Relaxed structures from a DFT study of these cases:
- Ag in place of one Si atom in the top plane of the Ru/Si-terminated CsCl-type RuSi(110) surface
- Ag in place of one Si atom 2.1 Å below the Ru/Si-terminated CsCl-type RuSi(110) surface
- Ag in place of one Si atom 4.2 Å below the Ru/Si-terminated CsCl-type RuSi(110) surface

They can include metastable forms, forms that only their symmetry keeps from distorting, and reference structures, such as a clean host or a free molecule. Many lattices were held, and may come from another functional. Learned potentials proposed many of the starting structures, and made any amorphous part.

A slab (1 Ag, 36 Ru and 35 Si atoms), relaxed in rev-vdW-DF2 with the first 24 atoms held:
72
Lattice="8.7915 0 0 -2.9305 8.2887 0 0 0 23.9" pbc="T T F"
Ru 4.396 0 5.5
Si 1.954 0.691 5.5
Ru -0.488 1.381 5.5
Si 5.861 2.072 5.5
Ru 3.419 2.763 5.5
Si 0.977 3.454 5.5
Ru -1.465 4.144 5.5
Si 4.884 4.835 5.5
Ru 2.442 5.526 5.5
Si 0 6.216 5.5
Ru -2.442 6.907 5.5
Si 3.907 7.598 5.5
Si 0 0 7.572
Ru 6.349 0.691 7.572
Si 3.907 1.381 7.572
Ru 1.465 2.072 7.572
Si -0.977 2.763 7.572
Ru 5.373 3.454 7.572
Si 2.93 4.144 7.572
Ru 0.488 4.835 7.572
Si -1.954 5.526 7.572
Ru 4.396 6.216 7.572
Si 1.954 6.907 7.572
Ru -0.489 7.598 7.572
Ru 4.396 -0.001 9.619
Si 1.955 0.69 9.647
Ru -0.476 1.385 9.625
Si 5.867 2.073 9.646
Ru 3.415 2.76 9.619
Si 0.974 3.451 9.648
Ru -1.465 4.144 9.614
Si 4.887 4.837 9.648
Ru 2.446 5.527 9.619
Si -0.006 6.215 9.647
Ru 6.337 6.904 9.625
Si 3.906 7.597 9.647
Ru 6.362 0.69 11.673
Si 3.915 1.385 11.72
Ru 1.486 2.073 11.709
Si -0.972 2.75 11.748
Ru 5.375 3.457 11.668
Si 2.931 4.142 11.714
Ru 0.486 4.829 11.669
Si -1.958 5.536 11.748
Ru 4.376 6.213 11.708
Si 1.948 6.899 11.72
Ru -0.501 7.596 11.674
Si -2.93 8.287 11.718
Ru -0.491 1.392 13.716
Ru 3.472 2.781 13.718
Ru -1.465 4.141 13.694
Ru 2.392 5.499 13.718
Ru 6.353 6.891 13.717
Ru 1.467 8.285 13.662
Si 5.869 2.077 13.826
Si 0.967 3.458 13.827
Si 4.895 4.825 13.827
Si -0.007 6.208 13.826
Si 1.945 0.681 13.863
Si 3.917 7.603 13.863
Ru 1.563 2.143 15.747
Ru 4.299 6.142 15.747
Ru 6.234 0.678 15.753
Ru 5.463 3.488 15.781
Ru 0.398 4.797 15.78
Ru -0.372 7.608 15.753
Si 3.945 1.449 15.892
Si 7.86 2.594 15.949
Si 2.931 4.142 15.928
Si 1.917 6.835 15.891
Si -1.998 5.691 15.95
Ag -2.93 8.287 16.593

A slab (1 Ag, 36 Ru and 35 Si atoms), relaxed in rev-vdW-DF2 with the first 24 atoms held:
72
Lattice="8.7915 0 0 -2.9305 8.2887 0 0 0 23.9" pbc="T T F"
Ru 4.396 0 5.5
Si 1.954 0.691 5.5
Ru -0.488 1.381 5.5
Si 5.861 2.072 5.5
Ru 3.419 2.763 5.5
Si 0.977 3.454 5.5
Ru -1.465 4.144 5.5
Si 4.884 4.835 5.5
Ru 2.442 5.526 5.5
Si 0 6.216 5.5
Ru -2.442 6.907 5.5
Si 3.907 7.598 5.5
Si 0 0 7.572
Ru 6.349 0.691 7.572
Si 3.907 1.381 7.572
Ru 1.465 2.072 7.572
Si -0.977 2.763 7.572
Ru 5.373 3.454 7.572
Si 2.93 4.144 7.572
Ru 0.488 4.835 7.572
Si -1.954 5.526 7.572
Ru 4.396 6.216 7.572
Si 1.954 6.907 7.572
Ru -0.489 7.598 7.572
Ru 4.393 0.001 9.614
Si 1.954 0.691 9.647
Ru -0.485 1.381 9.614
Ru 3.428 2.765 9.623
Ru -1.465 4.144 9.616
Si 4.884 4.835 9.65
Ru 2.442 5.526 9.616
Ru 6.34 6.906 9.623
Si 5.857 2.067 9.654
Si 0.977 3.458 9.65
Si 0 6.212 9.65
Si 3.911 7.603 9.654
Ru 1.453 2.116 11.649
Ru -0.476 7.553 11.649
Ru 6.349 0.691 11.656
Si 7.804 2.772 11.729
Ru 5.386 3.457 11.681
Si 2.932 4.162 11.731
Ru 0.488 4.834 11.688
Si 6.837 5.507 11.731
Ru 4.382 6.214 11.681
Si 1.965 6.896 11.728
Si 0.009 0.007 11.767
Si 3.898 1.374 11.767
Ru 8.192 1.403 13.748
Ru 3.491 2.847 13.746
Ru -1.442 4.153 13.745
Ru 2.419 5.514 13.745
Ru 6.279 6.82 13.746
Ru 1.576 8.263 13.747
Ag 1.954 0.69 13.829
Si 5.869 2.087 13.875
Si 0.985 3.426 13.871
Si 4.884 4.834 13.868
Si -0.008 6.242 13.871
Si 3.899 7.581 13.875
Ru 6.349 0.69 15.845
Ru 5.394 3.459 15.822
Ru 0.488 4.834 15.804
Ru 4.375 6.211 15.822
Si 0.022 0.015 15.922
Si 3.886 1.365 15.922
Ru 1.449 2.158 15.89
Ru -0.472 7.511 15.89
Si 7.809 2.766 16.007
Si 2.938 4.162 15.988
Si 6.831 5.508 15.988
Si 1.96 6.902 16.007

A slab (1 Ag, 36 Ru and 35 Si atoms), relaxed in rev-vdW-DF2 with the first 24 atoms held:
72
Lattice="8.7915 0 0 -2.9305 8.2887 0 0 0 23.9" pbc="T T F"
Ru 4.396 0 5.5
Si 1.954 0.691 5.5
Ru -0.488 1.381 5.5
Si 5.861 2.072 5.5
Ru 3.419 2.763 5.5
Si 0.977 3.454 5.5
Ru -1.465 4.144 5.5
Si 4.884 4.835 5.5
Ru 2.442 5.526 5.5
Si 0 6.216 5.5
Ru -2.442 6.907 5.5
Si 3.907 7.598 5.5
Si 0 0 7.572
Ru 6.349 0.691 7.572
Si 3.907 1.381 7.572
Ru 1.465 2.072 7.572
Si -0.977 2.763 7.572
Ru 5.373 3.454 7.572
Si 2.93 4.144 7.572
Ru 0.488 4.835 7.572
Si -1.954 5.526 7.572
Ru 4.396 6.216 7.572
Si 1.954 6.907 7.572
Ru -0.489 7.598 7.572
Ru 4.396 0 9.64
Ru 8.3 1.384 9.615
Ru 3.434 2.711 9.562
Ru -1.465 4.145 9.603
Ru 2.427 5.578 9.562
Ru -2.439 6.905 9.615
Si 1.952 0.681 9.659
Si 5.867 2.067 9.657
Si 0.993 3.461 9.688
Si 4.869 4.827 9.688
Si -0.006 6.221 9.657
Si 3.909 7.608 9.659
Ru 6.344 0.688 11.7
Si 3.898 1.407 11.749
Ru 1.388 1.989 11.733
Ru 5.48 3.435 11.725
Ag 2.931 4.144 11.727
Ru 0.381 4.854 11.726
Ru 4.473 6.299 11.733
Si 1.965 6.881 11.749
Ru -0.482 7.601 11.701
Si 0 0 11.751
Si 7.806 2.751 11.756
Si -1.944 5.538 11.756
Ru 4.397 0 13.725
Ru 8.263 1.37 13.781
Ru -1.466 4.144 13.805
Ru -2.401 6.919 13.781
Si 1.949 0.678 13.87
Si 5.863 2.069 13.877
Ru 3.434 2.692 13.862
Si 0.994 3.464 13.853
Si 4.868 4.823 13.853
Ru 2.428 5.596 13.862
Si -0.001 6.219 13.876
Si 3.914 7.61 13.87
Ru 6.312 0.677 15.819
Ru 1.408 2.058 15.81
Ru 5.378 3.466 15.828
Ru 0.484 4.822 15.826
Ru 4.455 6.23 15.81
Ru -0.449 7.611 15.818
Si 3.888 1.415 15.948
Si 1.976 6.873 15.947
Si 7.795 2.765 15.966
Si 2.931 4.144 15.982
Si -1.932 5.523 15.966
Si -2.929 8.288 15.971
